Relaxed point defects in CdLi4Si2Te3Se4 (C2)

Each is one defect in a periodic cell, named by the atoms that it adds and removes. Nearby atoms may have rearranged, and its site needn't be the most stable one. Unless it was free, the lattice is the bulk crystal's, which may come from another functional.

One interstitial Se atom (Cd4Li16Se17Si8Te12, charge -1, atomic moments summing to 0.6 μB), loosely relaxed in r2SCAN+rVV10:
57
Lattice="1.2318 6.0975 -9.1083 1.2318 -6.0975 -9.1083 -12.9774 0 -0.0868" pbc="T T T"
Se 0.964 0.276 -16.721
Li -1.587 0.301 -16.477
Se -3.577 -1.292 -16.181
Si -5.424 -0.086 -15.643
Se -7.249 -1.224 -15.011
Se -0.947 1.989 -14.656
Li -9.074 0.398 -14.402
Te 1.828 -1.614 -13.851
Te -4.684 1.424 -13.701
Li -6.69 -2.758 -13.132
Li -0.209 0.24 -13.069
Li -6.69 3.364 -13.124
Se -2.099 -1.324 -12.443
Se -8.529 1.837 -12.405
Si -10.36 -3.088 -11.983
Si -3.917 -0.171 -11.817
Si -10.403 2.942 -11.822
Se -5.771 -1.358 -11.255
Se 0.863 -4.299 -11.164
Se 0.826 1.589 -11.169
Li -1.176 3.044 -11.026
Li -1.201 -2.917 -10.73
Li -7.604 0.276 -10.736
Te -9.576 -1.494 -10.201
Te -3.157 1.403 -10
Te -3.166 -4.619 -9.892
Te -9.626 4.451 -9.936
Cd -5.235 3.166 -9.171
Cd -11.093 -5.528 -9.126
Cd -5.249 -2.928 -9.139
Cd 1.183 -0.096 -9.089
Te -7.368 -4.614 -8.38
Te -1.377 3.885 -8.365
Te -0.928 -1.763 -8.287
Te -7.4 1.559 -8.32
Li -9.006 -2.526 -7.792
Li -2.746 0.147 -7.516
Li -9.47 3.199 -7.511
Se -4.815 -1.237 -7.093
Se -11.357 1.574 -7.115
Se -10.823 -3.921 -6.971
Si -0.178 -3.542 -6.607
Si -6.612 0.019 -6.502
Si -0.266 2.712 -6.461
Se -8.41 -1.152 -5.875
Se -1.941 1.52 -5.573
Li -3.759 3.272 -5.303
Li -4.038 -2.586 -5.164
Li -10.478 0.161 -5.21
Te -5.863 1.524 -4.561
Te 0.528 -1.722 -4.527
Li -1.305 0.117 -3.656
Se -9.792 1.79 -3.443
Se -3.399 -1.202 -3.246
Si -5.187 -0.032 -2.61
Se -7.01 -1.298 -2.13
Li -9.004 0.179 -1.677

One interstitial Te atom (Cd4Li16Se16Si8Te13, charge -2), loosely relaxed in r2SCAN+rVV10:
57
Lattice="1.2318 6.0975 -9.1083 1.2318 -6.0975 -9.1083 -12.9774 0 -0.0868" pbc="T T T"
Li -1.861 -0.074 -16.724
Si -5.334 -0.328 -16.134
Te -3.644 1.199 -15.15
Se -0.482 1.819 -15.124
Se -7.062 -1.253 -14.992
Li -8.923 0.366 -14.406
Te -11.115 -1.45 -13.8
Li -0.304 0.355 -13.092
Li -6.859 3.535 -12.985
Li -6.521 -2.611 -12.928
Se -2.162 -1.268 -12.488
Te -5.511 1.271 -12.359
Se -8.743 1.838 -12.374
Si -10.378 -3.024 -11.901
Si -10.539 3.032 -11.85
Si -3.886 -0.319 -11.357
Se 0.788 -4.262 -11.211
Se 0.578 1.844 -11.23
Li -7.327 -0.034 -10.805
Li -1.212 -2.773 -10.741
Se -5.475 -1.848 -10.749
Li -1.416 3.284 -10.673
Te -9.606 -1.454 -10.108
Te -9.666 4.59 -10.08
Te -2.904 -4.77 -9.997
Cd -5.394 2.555 -9.745
Te -2.874 1.242 -9.63
Cd -11.687 -5.869 -9.181
Cd 1.229 0.221 -9.203
Te -7.588 -4.827 -8.717
Cd -5.078 -3.521 -8.64
Te -7.597 1.337 -8.392
Te -0.796 -1.514 -8.292
Te -0.849 4.622 -8.318
Li -9.09 -2.777 -7.746
Se -4.991 4.235 -7.671
Li -9.272 3.337 -7.619
Se -11.038 -4.249 -7.152
Li -2.727 0.133 -7.222
Se -11.267 1.828 -7.175
Se -4.839 -1.181 -7.101
Si 0.075 -3.069 -6.524
Si -6.67 -0.037 -6.526
Si -0.105 3.068 -6.503
Se -8.463 -1.254 -5.877
Se -1.927 1.974 -5.771
Li -3.977 3.496 -5.462
Li -3.691 -2.601 -5.39
Li -10.324 0.359 -5.366
Te -12.351 -1.471 -4.672
Te -5.869 1.529 -4.644
Li -1.424 0.372 -3.912
Se -9.804 1.967 -3.533
Se -3.284 -1.256 -3.41
Si -5.078 -0.038 -2.757
Se -6.914 -1.164 -2.176
Li -8.989 0.187 -2.023

One interstitial Te atom (Cd4Li16Se16Si8Te13, charge -1, atomic moments summing to 0.6 μB), loosely relaxed in r2SCAN+rVV10:
57
Lattice="1.2318 6.0975 -9.1083 1.2318 -6.0975 -9.1083 -12.9774 0 -0.0868" pbc="T T T"
Li -1.749 0.009 -16.623
Si -5.366 -0.331 -16.129
Se -0.548 1.817 -15.063
Se -7.075 -1.286 -15.014
Te -3.783 1.224 -14.996
Li -8.952 0.317 -14.419
Te -11.112 -1.472 -13.796
Li -0.28 0.308 -13.073
Li -6.537 -2.653 -12.97
Se -2.161 -1.29 -12.477
Te -5.38 1.329 -12.5
Se -8.69 1.832 -12.429
Si -10.382 -3.043 -11.89
Si -10.511 2.985 -11.85
Si -3.872 -0.318 -11.374
Se 0.789 -4.291 -11.211
Se 0.623 1.783 -11.222
Li -7.448 0.034 -10.9
Se -5.573 -1.732 -10.824
Li -1.219 -2.823 -10.737
Li -1.335 3.258 -10.673
Te -9.603 -1.483 -10.088
Te -9.648 4.546 -10.082
Te -3.014 -4.72 -9.926
Te -2.885 1.254 -9.657
Cd -5.279 2.714 -9.697
Cd -11.69 -5.917 -9.206
Cd 1.227 0.167 -9.17
Te -7.589 -4.817 -8.699
Cd -5.192 -3.372 -8.722
Te -7.463 1.391 -8.464
Te -0.826 -1.555 -8.296
Te -0.854 4.6 -8.319
Li -9.158 -2.818 -7.726
Li -9.265 3.278 -7.642
Se -4.896 4.363 -7.612
Li -2.713 0.144 -7.256
Se -11.096 -4.306 -7.152
Se -11.267 1.798 -7.17
Se -4.797 -1.215 -7.08
Si -6.629 -0.024 -6.565
Si 0.033 -3.11 -6.524
Si -0.098 3.048 -6.502
Se -8.461 -1.2 -5.964
Se -1.922 1.955 -5.775
Li -3.955 3.465 -5.434
Li -3.615 -2.553 -5.336
Li -10.344 0.351 -5.347
Te -12.351 -1.528 -4.673
Te -5.858 1.52 -4.641
Li -8.15 -2.506 -3.933
Li -1.393 0.363 -3.928
Se -9.806 1.948 -3.518
Se -3.273 -1.213 -3.326
Si -5.096 -0.029 -2.717
Se -6.945 -1.185 -2.19
Li -9.014 0.183 -1.993

One interstitial Cd atom (Cd5Li16Se16Si8Te12, charge +2), relaxed in r2SCAN+rVV10:
57
Lattice="1.2318 6.0975 -9.1083 1.2318 -6.0975 -9.1083 -12.9774 0 -0.0868" pbc="T T T"
Cd -1.261 -0.028 -16.871
Se -3.514 -1.358 -16.154
Si -5.369 -0.086 -15.641
Se -7.156 -1.273 -15.081
Se -0.742 1.778 -14.939
Li -9.035 0.232 -14.347
Te -11.045 -1.648 -13.754
Te -4.595 1.465 -13.706
Li -6.605 -2.827 -13.206
Li -0.101 0.198 -13.046
Li -6.638 3.343 -13.037
Se -8.495 1.762 -12.487
Se -2.022 -1.287 -12.408
Si -10.279 -3.176 -11.818
Si -3.811 -0.103 -11.796
Si -10.318 2.88 -11.835
Se -5.747 -1.24 -11.421
Se 0.873 -4.431 -11.231
Se 0.859 1.611 -11.2
Se -5.639 4.734 -11.175
Li -1.147 3.046 -10.831
Li -1.02 -2.878 -10.735
Li -7.696 0.209 -10.733
Te -3.174 -4.462 -9.977
Te -9.531 -1.65 -9.968
Te -9.476 4.411 -10.024
Te -3.065 1.389 -9.932
Cd -11.487 -5.997 -9.266
Cd -5.391 -2.718 -9.347
Cd -11.647 0.021 -9.176
Cd -5.187 3.044 -9.149
Te -0.544 4.306 -8.466
Te -7.299 -4.612 -8.367
Te -0.846 -1.63 -8.32
Te -7.285 1.405 -8.297
Li -9.285 3.135 -7.608
Li -9.322 -2.924 -7.547
Li -2.763 0.115 -7.518
Se -11.268 -4.472 -7.084
Li -4.489 -4.145 -7.086
Se -11.197 1.604 -7.062
Se -4.72 -1.429 -7.048
Si -0.078 -3.175 -6.52
Si -6.577 -0.179 -6.489
Si -0.016 2.865 -6.442
Se -8.393 -1.313 -5.868
Se -1.924 1.826 -5.903
Li -10.297 0.197 -5.179
Li -3.799 3.301 -5.175
Li -3.715 -2.582 -4.979
Te 0.604 -1.688 -4.551
Te -5.792 1.377 -4.594
Li -1.332 0.328 -4.008
Se -9.695 1.781 -3.351
Se -3.162 -1.135 -3.097
Si -5.09 -0.103 -2.622
Li -8.84 0.154 -1.672

One interstitial Si atom (Cd4Li16Se16Si9Te12, charge +4), loosely relaxed in r2SCAN+rVV10:
57
Lattice="1.2318 6.0975 -9.1083 1.2318 -6.0975 -9.1083 -12.9774 0 -0.0868" pbc="T T T"
Si -1.593 0.15 -16.93
Se -3.392 -1.149 -16.253
Si -5.353 0.119 -15.601
Li 1.225 0.12 -15.537
Se -0.828 1.56 -15.184
Se -6.913 -1.345 -15.023
Li -8.865 0.181 -14.434
Te 1.828 -1.576 -13.617
Te -4.656 1.509 -13.589
Li -6.811 3.358 -13.068
Li -6.719 -2.729 -12.941
Li -0.389 0.093 -12.908
Se -8.661 1.726 -12.508
Se -2.276 -1.397 -12.344
Si -10.494 2.835 -11.897
Si -10.392 -3.127 -11.728
Si -3.999 -0.128 -11.692
Se 0.68 -4.318 -11.325
Se 0.623 1.665 -11.235
Se -5.751 4.703 -11.158
Se -5.88 -1.246 -11.134
Li -1.346 3.127 -10.845
Li -1.175 -2.83 -10.655
Li -7.814 0.292 -10.637
Te -9.686 4.416 -10.105
Te -3.291 -4.532 -9.854
Te -9.705 -1.568 -9.909
Te -3.112 1.367 -9.882
Cd -5.247 2.985 -9.191
Cd 1.11 0.081 -9.132
Cd -5.542 -2.727 -8.991
Te -7.466 -4.631 -8.38
Te -0.953 4.592 -8.418
Te -1.079 -1.534 -8.31
Te -7.405 1.543 -8.209
Li -9.389 3.315 -7.585
Li -9.28 -2.803 -7.486
Li -3.034 0.188 -7.432
Se -11.297 -4.398 -7.245
Se -11.447 1.846 -7.207
Se -4.926 -1.314 -6.87
Si -0.137 -3.113 -6.674
Si -6.754 -0.05 -6.38
Si -0.257 2.96 -6.366
Se -2.136 1.913 -5.872
Se -8.615 -1.138 -5.79
Li -10.563 0.38 -5.287
Li -4.023 3.356 -5.193
Li -3.936 -2.703 -5.06
Te 0.395 -1.747 -4.619
Te -5.966 1.477 -4.449
Li -1.478 0.348 -4.068
Se -9.874 1.831 -3.361
Se -3.287 -1.153 -3.203
Si -5.203 -0.162 -2.641
Li -8.972 0.139 -1.735
Cd -12.839 0.176 -0.375

One interstitial Si atom (Cd4Li16Se16Si9Te12, charge +3, atomic moments summing to 0.6 μB), relaxed in r2SCAN+rVV10:
57
Lattice="1.2318 6.0975 -9.1083 1.2318 -6.0975 -9.1083 -12.9774 0 -0.0868" pbc="T T T"
Si -1.774 0.067 -16.74
Si -5.437 -0.044 -15.639
Li 1.196 0.22 -15.57
Se -0.688 1.763 -15.096
Se -7.156 -1.294 -14.98
Li -8.99 0.314 -14.358
Te -4.63 1.4 -13.687
Te 1.765 -1.555 -13.618
Li -6.723 3.292 -13.14
Li -6.739 -2.754 -13.006
Li -0.378 0.247 -12.932
Se -2.179 -1.383 -12.363
Se -8.627 1.811 -12.421
Si -10.43 -3.105 -11.751
Si -10.446 2.969 -11.833
Si -3.958 -0.176 -11.741
Se 0.654 -4.301 -11.283
Se -5.811 -1.341 -11.169
Se 0.67 1.772 -11.228
Se -5.79 4.681 -11.235
Li -1.34 3.172 -10.8
Li -7.753 0.204 -10.715
Li -1.234 -2.851 -10.58
Te -9.71 -1.537 -9.954
Te -9.68 4.499 -9.984
Te -3.154 1.378 -9.939
Te -3.282 -4.672 -9.829
Cd -11.635 -5.846 -9.384
Cd -5.374 2.902 -9.303
Cd 1.142 0.154 -9.148
Cd -5.444 -2.844 -9.023
Te -7.454 -4.673 -8.388
Te -0.996 4.605 -8.368
Te -0.986 -1.485 -8.277
Te -7.485 1.449 -8.259
Li -9.245 -2.802 -7.568
Li -9.394 3.273 -7.556
Li -2.993 0.185 -7.49
Se -11.263 -4.307 -7.161
Se -11.444 1.856 -7.173
Se -4.874 4.655 -7.189
Se -4.885 -1.338 -6.934
Si -0.075 -2.971 -6.519
Si -6.724 -0.1 -6.432
Si -0.28 2.982 -6.391
Se -2.126 1.877 -5.873
Se -8.572 -1.199 -5.817
Li -10.425 0.428 -5.319
Li -4.011 3.318 -5.171
Li -3.899 -2.785 -5.134
Te 0.582 -1.533 -4.533
Te -5.974 1.442 -4.491
Li -1.484 0.333 -4.029
Se -3.319 -1.208 -3.262
Se -9.893 1.842 -3.339
Si -5.215 -0.193 -2.666
Li -8.975 0.141 -1.733

Se in place of one Li atom (Cd4Li15Se17Si8Te12, charge +1), relaxed in r2SCAN+rVV10:
56
Lattice="1.2318 6.0975 -9.1083 1.2318 -6.0975 -9.1083 -12.9774 0 -0.0868" pbc="T T T"
Li -1.594 0.171 -16.652
Se -3.528 -1.381 -16.166
Si -5.293 -0.072 -15.673
Se -7.157 -1.254 -14.985
Se -0.738 1.767 -14.918
Se -8.603 0.825 -14.536
Te -11.099 -1.735 -13.795
Te -4.615 1.418 -13.7
Li -0.104 0.171 -13.106
Li -6.687 -2.825 -13.001
Se -2.046 -1.273 -12.403
Se -8.474 2.027 -12.305
Si -10.397 -3.205 -11.83
Si -3.863 -0.129 -11.77
Si -10.515 2.984 -11.798
Se -5.712 -1.334 -11.233
Se 0.736 1.645 -11.216
Se 0.774 -4.444 -11.137
Li -1.19 -2.928 -10.741
Li -7.657 0.162 -10.722
Li -1.208 3.201 -10.718
Te -9.623 -1.586 -10.059
Te -9.618 4.458 -9.981
Te -3.133 -4.654 -9.942
Te -3.121 1.427 -9.949
Cd -5.237 -2.975 -9.164
Cd -5.23 3.103 -9.167
Cd 1.222 0.009 -9.105
Cd 1.177 6.073 -9.091
Te -7.351 -4.702 -8.423
Te -0.965 -1.608 -8.327
Te -7.398 1.522 -8.325
Te -0.928 4.45 -8.27
Li -9.154 -2.834 -7.65
Li -2.917 0.133 -7.559
Li -9.463 3.174 -7.549
Se -11.313 -4.142 -7.315
Se -4.849 -1.364 -7.055
Se -11.346 1.615 -7.115
Si -0.239 -3.092 -6.454
Si -6.642 -0.075 -6.531
Si -0.195 2.847 -6.457
Se -8.483 -1.207 -5.93
Se -2.035 1.719 -5.867
Li -3.853 -2.757 -5.194
Li -10.359 0.285 -5.24
Li -3.849 3.294 -5.172
Te -5.886 1.426 -4.579
Te 0.561 -1.584 -4.537
Li -7.761 -2.675 -4.106
Li -1.48 0.317 -3.902
Se -3.309 -1.263 -3.287
Se -9.797 1.741 -3.321
Si -5.122 -0.112 -2.653
Se -6.935 -1.377 -2.14
Li -8.898 0.097 -1.703

Se in place of one Li atom (Cd4Li15Se17Si8Te12, charge +3), relaxed in r2SCAN+rVV10:
56
Lattice="1.2318 6.0975 -9.1083 1.2318 -6.0975 -9.1083 -12.9774 0 -0.0868" pbc="T T T"
Li -1.628 0.196 -16.609
Se -3.671 -1.237 -16.258
Si -5.429 -0.055 -15.519
Se -7.296 -1.143 -15.038
Se -0.633 1.759 -14.949
Li -9.186 0.27 -14.317
Te -4.603 1.512 -13.691
Te 1.811 -1.603 -13.595
Li -6.69 -2.725 -13.194
Li -0.203 0.28 -12.995
Li -6.69 3.216 -12.994
Se -2.085 -1.243 -12.437
Se -8.588 1.662 -12.403
Si -10.424 -3.253 -11.874
Si -3.873 -0.076 -11.792
Si -10.369 2.877 -11.792
Se -5.718 -1.329 -11.337
Se 0.748 -4.448 -11.205
Se 0.756 1.69 -11.165
Li -1.221 -2.907 -10.788
Li -7.5 0.233 -10.679
Li -1.215 3.211 -10.691
Te -9.687 -1.521 -10.023
Te -9.581 4.412 -9.972
Te -3.127 -4.688 -9.94
Te -3.15 1.452 -9.941
Cd -4.983 -2.74 -9.26
Cd 1.171 5.953 -9.281
Cd -5.284 3.109 -9.194
Cd 1.06 0.238 -8.976
Te -7.197 -4.57 -8.466
Te -0.898 -1.625 -8.346
Te -7.389 1.457 -8.296
Te -0.949 4.491 -8.248
Se -9.265 -2.957 -7.747
Li -2.772 0.203 -7.538
Li -9.334 3.216 -7.531
Se -11.385 -4.567 -7.203
Se -4.687 -1.347 -7.043
Se -11.293 1.749 -7.009
Si -6.472 -0.069 -6.552
Si -0.13 -3.109 -6.494
Si -0.181 2.949 -6.429
Se -8.315 -1.264 -5.857
Se -2.01 1.823 -5.82
Li -3.888 3.408 -5.264
Li -3.738 -2.777 -5.178
Li -10.344 0.276 -5.23
Te -12.283 -1.662 -4.636
Te -5.9 1.431 -4.582
Li -1.421 0.236 -4
Se -3.309 -1.258 -3.264
Se -9.761 1.823 -3.33
Si -5.139 -0.124 -2.667
Se -7 -1.317 -2.121
Li -9.024 0.099 -1.757

Se in place of one Li atom (Cd4Li15Se17Si8Te12, charge -1), loosely relaxed in r2SCAN+rVV10:
56
Lattice="1.2318 6.0975 -9.1083 1.2318 -6.0975 -9.1083 -12.9774 0 -0.0868" pbc="T T T"
Cd -10.387 0.105 -18.068
Li -1.221 0.383 -16.864
Se -3.106 -1.117 -16.399
Si -4.955 0.057 -15.789
Se -6.213 -1.725 -15.382
Se -0.774 1.887 -14.973
Se -8.53 -1.301 -14.673
Te -4.629 1.541 -13.732
Te 1.729 -1.685 -13.579
Li -7.051 -2.598 -13.09
Li -0.207 0.376 -13.085
Li -6.804 3.345 -13.107
Se -2.119 -1.186 -12.486
Se -8.686 1.799 -12.542
Si -3.922 -0.031 -11.822
Si -10.4 2.97 -11.802
Si -10.457 -3.222 -11.727
Se -5.779 -1.245 -11.324
Se 0.726 1.734 -11.177
Se 0.715 -4.448 -11.038
Li -7.823 0.186 -10.878
Li -1.193 -2.823 -10.811
Li -1.23 3.233 -10.722
Te -3.192 -4.517 -10.082
Te -3.167 1.474 -9.951
Te -9.667 -1.631 -9.935
Te -9.63 4.463 -9.92
Cd -5.288 -2.833 -9.229
Cd 1.171 0.067 -9.141
Cd -5.27 3.182 -9.109
Te -7.321 -4.575 -8.353
Te -7.421 1.444 -8.441
Te -0.948 -1.602 -8.343
Te -0.787 4.439 -8.305
Li -9.413 -2.976 -7.516
Li -2.834 0.186 -7.542
Li -9.561 3.18 -7.479
Se -4.82 -1.283 -7.087
Se -11.414 1.559 -7.032
Se -11.344 -4.436 -6.842
Si -6.677 -0.063 -6.578
Si -0.14 -3.092 -6.462
Si -0.209 2.879 -6.423
Se -8.483 -1.242 -5.948
Se -2.085 1.804 -5.802
Li -3.982 3.422 -5.306
Li -3.867 -2.679 -5.225
Li -10.364 0.239 -5.168
Te -5.998 1.449 -4.596
Te 0.535 -1.545 -4.494
Li -1.468 0.338 -3.869
Se -3.346 -1.218 -3.287
Se -9.871 1.712 -3.216
Si -5.188 -0.079 -2.708
Se -6.99 -1.35 -2.144
Li -8.936 0.117 -1.549

Se in place of one Li atom (Cd4Li15Se17Si8Te12, charge -3), relaxed in r2SCAN+rVV10:
56
Lattice="1.2318 6.0975 -9.1083 1.2318 -6.0975 -9.1083 -12.9774 0 -0.0868" pbc="T T T"
Li -1.693 -0.04 -16.385
Si -5.459 -0.194 -15.674
Se -7.272 -1.367 -14.995
Se -0.796 1.733 -14.858
Li -9.153 0.277 -14.467
Te 1.756 -1.639 -13.704
Te -4.731 1.363 -13.74
Li -6.702 -3.03 -13.137
Li -0.141 0.328 -12.887
Se -8.566 1.985 -12.689
Se -2.048 -1.242 -12.401
Si -10.483 -3.282 -11.941
Si -3.942 -0.162 -11.81
Si -10.431 2.899 -11.818
Se 0.598 -4.416 -11.262
Se -5.732 -1.445 -11.278
Li -7.779 0.05 -11.283
Se 0.98 1.479 -10.959
Li -1.072 2.991 -10.701
Li -1.357 -2.92 -10.63
Te -9.435 -1.902 -10.2
Te -3.22 1.419 -9.997
Te -9.711 4.554 -10.032
Te -3.107 -4.785 -9.576
Cd -5.509 3.013 -9.309
Cd 1.112 -5.988 -9.125
Cd -5.334 -3.083 -9.124
Te -7.618 1.266 -8.947
Cd -11.163 -0.376 -8.642
Te -0.993 4.456 -8.357
Te -7.561 -4.65 -8.251
Te -0.755 -1.591 -8.27
Li -9.158 3.126 -7.732
Li -2.872 0.051 -7.642
Se -11.321 -4.37 -7.169
Se -4.766 -1.472 -7.15
Se -11.244 1.83 -7.106
Se -4.939 4.56 -7.097
Si -5.863 0.679 -7.02
Se -9.221 -1.418 -6.71
Si -0.199 -3.25 -6.461
Si -0.157 2.939 -6.547
Se -1.951 1.727 -5.957
Se -7.666 0.095 -5.552
Li -10.633 0.095 -5.382
Li -3.915 -2.713 -5.175
Li -3.763 3.307 -5.221
Li -8.099 -2.319 -4.506
Te 0.363 -1.687 -4.488
Te -5.557 1.642 -4.1
Li -1.626 0.257 -3.962
Se -9.978 1.572 -3.505
Se -3.333 -1.349 -3.113
Si -5.095 -0.094 -2.43
Se -6.997 -1.326 -2.176
Li -8.944 0.216 -1.616

Se in place of one Li atom (Cd4Li15Se17Si8Te12, charge +2, atomic moments summing to 0.6 μB), loosely relaxed in r2SCAN+rVV10:
56
Lattice="1.2318 6.0975 -9.1083 1.2318 -6.0975 -9.1083 -12.9774 0 -0.0868" pbc="T T T"
Li -1.611 0.185 -16.613
Se -3.62 -1.269 -16.203
Si -5.399 -0.079 -15.519
Se -7.265 -1.177 -15.03
Se -0.725 1.799 -14.95
Li -9.171 0.252 -14.319
Te 1.806 -1.618 -13.675
Te -4.609 1.5 -13.679
Li -6.71 -2.741 -13.156
Li -0.193 0.271 -13.058
Li -6.643 3.273 -12.936
Se -2.078 -1.239 -12.406
Se -8.555 1.706 -12.431
Si -10.437 -3.214 -11.897
Si -3.876 -0.072 -11.78
Si -10.366 2.881 -11.83
Se 0.717 -4.439 -11.277
Se -5.734 -1.304 -11.319
Se 0.769 1.678 -11.211
Li -1.222 -2.911 -10.761
Li -7.619 0.179 -10.695
Li -1.191 3.199 -10.746
Te -9.671 -1.614 -10.04
Te -3.138 1.477 -9.957
Te -9.612 4.436 -10
Te -3.155 -4.634 -9.901
Cd -5.06 -2.729 -9.226
Cd -5.259 3.133 -9.168
Cd 1.176 0.109 -9.09
Te -7.275 -4.541 -8.357
Te -0.882 -1.633 -8.351
Te -7.381 1.471 -8.324
Te -0.975 4.47 -8.316
Li -2.74 0.198 -7.584
Li -9.343 3.224 -7.56
Se -11.46 -4.672 -7.198
Se -9.178 -3.161 -7.179
Se -11.297 1.718 -7.122
Se -4.681 -1.297 -7.041
Si -0.153 -3.176 -6.526
Si -6.45 0.003 -6.535
Si -0.167 2.93 -6.504
Se -1.993 1.807 -5.866
Se -8.239 -1.177 -5.737
Li -10.363 0.285 -5.304
Li -3.789 -2.73 -5.166
Li -3.831 3.4 -5.238
Te -12.281 -1.688 -4.698
Te -5.855 1.502 -4.561
Li -1.394 0.219 -4.052
Se -9.807 1.799 -3.399
Se -3.321 -1.217 -3.253
Si -5.139 -0.067 -2.639
Se -6.997 -1.247 -2.055
Li -9.057 0.16 -1.744
Cd -0.105 -0.099 -0.228

Se in place of one Li atom (Cd4Li15Se17Si8Te12, charge -2, atomic moments summing to 0.5 μB), loosely relaxed in r2SCAN+rVV10:
56
Lattice="1.2318 6.0975 -9.1083 1.2318 -6.0975 -9.1083 -12.9774 0 -0.0868" pbc="T T T"
Li -1.676 0.006 -16.529
Si -5.44 -0.2 -15.664
Se -7.25 -1.368 -14.989
Se -0.816 1.704 -14.906
Li -9.125 0.276 -14.44
Te 1.784 -1.617 -13.712
Te -4.706 1.355 -13.73
Li -6.658 -3.031 -13.175
Li -0.149 0.328 -12.923
Se -8.566 1.901 -12.577
Se -2.038 -1.226 -12.343
Si -10.455 -3.238 -11.931
Si -3.937 -0.151 -11.781
Si -10.427 2.874 -11.768
Se 0.641 -4.4 -11.259
Se -5.72 -1.47 -11.293
Li -7.782 -0.012 -11.14
Se 0.939 1.466 -10.96
Li -1.07 3.025 -10.726
Li -1.296 -2.911 -10.629
Te -9.484 -1.909 -10.113
Te -3.214 1.452 -9.98
Te -9.693 4.544 -10.013
Te -3.157 -4.711 -9.721
Cd -5.41 3.134 -9.346
Cd 1.153 -5.961 -9.118
Cd -5.368 -3.056 -9.125
Cd -11.302 -0.284 -8.782
Te -7.475 1.365 -8.843
Te -0.939 4.477 -8.38
Te -0.799 -1.61 -8.256
Te -7.518 -4.646 -8.233
Li -9.176 3.151 -7.706
Li -2.808 0.095 -7.638
Se -11.32 -4.364 -7.137
Se -4.737 -1.411 -7.129
Se -11.225 1.806 -7.107
Se -4.889 4.588 -7.1
Si -6.091 0.454 -6.853
Se -9.375 -1.574 -6.678
Si -0.121 2.961 -6.56
Si -0.209 -3.255 -6.442
Se -1.924 1.763 -5.959
Se -7.892 -0.126 -5.519
Li -10.722 0.082 -5.351
Li -3.902 -2.745 -5.157
Li -3.64 3.429 -5.213
Li -8.131 -2.523 -4.491
Te 0.332 -1.733 -4.427
Te -5.496 1.609 -4.384
Li -1.593 0.296 -3.961
Se -9.959 1.613 -3.507
Se -3.328 -1.312 -3.164
Si -5.111 -0.071 -2.552
Se -7.012 -1.284 -2.232
Li -8.967 0.242 -1.615

Se in place of one Cd atom (Cd3Li16Se17Si8Te12, charge +2), relaxed in r2SCAN+rVV10:
56
Lattice="1.2318 6.0975 -9.1083 1.2318 -6.0975 -9.1083 -12.9774 0 -0.0868" pbc="T T T"
Li -1.657 0.15 -16.686
Se -3.562 -1.387 -16.152
Si -5.372 -0.118 -15.62
Se -7.221 -1.23 -14.98
Se -0.842 1.78 -14.982
Li -8.961 0.373 -14.194
Te -11.064 -1.604 -13.705
Te -4.661 1.411 -13.677
Li -6.64 3.362 -13.153
Li -6.594 -2.76 -13.122
Li -0.233 0.26 -13.117
Se -2.05 -1.257 -12.368
Se -8.574 1.962 -12.195
Si -10.568 2.906 -11.855
Si -10.256 -3.15 -11.82
Si -3.883 -0.115 -11.753
Se 0.803 -4.377 -11.371
Se -5.689 -1.378 -11.229
Se 0.668 1.631 -11.195
Li -1.27 3.193 -10.804
Li -1.231 -2.908 -10.706
Li -7.62 0.116 -10.73
Te -3.13 -4.684 -9.958
Te -9.594 -1.616 -9.967
Te -9.821 4.565 -10.015
Te -3.129 1.442 -9.919
Se 1.209 -5.948 -9.168
Cd -11.746 0.016 -9.175
Cd -5.248 -3.001 -9.139
Cd -5.248 3.108 -9.145
Te -7.38 1.448 -8.381
Te -7.376 -4.676 -8.337
Te -0.946 -1.591 -8.32
Te -0.734 4.505 -8.328
Li -9.303 -2.926 -7.586
Li -2.895 0.163 -7.538
Li -9.24 3.227 -7.538
Se -4.82 -1.355 -7.071
Se -11.165 1.661 -7.108
Se -11.358 -4.401 -6.991
Si -0.28 -3.172 -6.511
Si -6.637 -0.109 -6.544
Si 0.068 2.942 -6.455
Se -1.912 1.989 -6.058
Se -8.47 -1.26 -5.938
Li -3.941 -2.76 -5.188
Li -10.276 0.271 -5.202
Li -3.88 3.359 -5.144
Te 0.59 -1.655 -4.614
Te -5.863 1.416 -4.618
Li -1.508 0.311 -4.135
Se -3.292 -1.232 -3.333
Se -9.7 1.784 -3.324
Si -5.136 -0.116 -2.683
Se -6.942 -1.39 -2.143
Li -8.83 0.179 -1.623

Se in place of one Cd atom (Cd3Li16Se17Si8Te12, charge +1, atomic moments summing to 0.6 μB), loosely relaxed in r2SCAN+rVV10:
56
Lattice="1.2318 6.0975 -9.1083 1.2318 -6.0975 -9.1083 -12.9774 0 -0.0868" pbc="T T T"
Li -1.551 0.179 -16.685
Se -3.509 -1.34 -16.171
Si -5.343 -0.096 -15.642
Se -7.178 -1.229 -15.01
Se -0.82 1.825 -14.961
Li -8.992 0.402 -14.42
Te -11.023 -1.563 -13.77
Te -4.64 1.422 -13.685
Li -6.604 -2.739 -13.118
Li -0.206 0.236 -13.148
Li -6.643 3.36 -13.144
Se -2.054 -1.259 -12.367
Se -8.562 1.86 -12.391
Si -10.504 2.857 -11.913
Si -10.27 -3.081 -11.832
Si -3.88 -0.108 -11.758
Se 0.86 -4.29 -11.284
Se -5.7 -1.35 -11.23
Se 0.719 1.591 -11.223
Li -7.632 0.172 -10.763
Li -1.231 3.142 -10.846
Li -1.169 -2.883 -10.678
Te -3.128 -4.649 -9.96
Te -9.555 -1.566 -9.975
Te -9.762 4.411 -10.008
Te -3.137 1.459 -9.933
Se 1.158 5.85 -9.292
Cd -11.738 0.001 -9.173
Cd -5.25 -2.974 -9.138
Cd -5.241 3.142 -9.144
Te -7.374 1.476 -8.376
Te -7.383 -4.634 -8.326
Te -0.961 -1.546 -8.298
Te -0.798 4.343 -8.313
Li -9.385 -2.907 -7.597
Li -2.872 0.209 -7.514
Li -9.282 3.173 -7.48
Se -11.405 -4.346 -7.088
Se -4.811 -1.322 -7.071
Se -11.209 1.617 -7.065
Si -0.236 -3.121 -6.489
Si -6.64 -0.095 -6.542
Si 0.006 2.884 -6.39
Se -8.464 -1.253 -5.936
Se -1.929 1.887 -5.875
Li -3.923 -2.739 -5.195
Li -10.31 0.239 -5.154
Li -3.873 3.359 -5.157
Te -5.879 1.429 -4.607
Te 0.535 -1.609 -4.543
Li -1.494 0.357 -3.911
Se -3.339 -1.232 -3.299
Se -9.708 1.828 -3.337
Si -5.167 -0.096 -2.659
Se -6.998 -1.345 -2.124
Li -8.924 0.213 -1.609
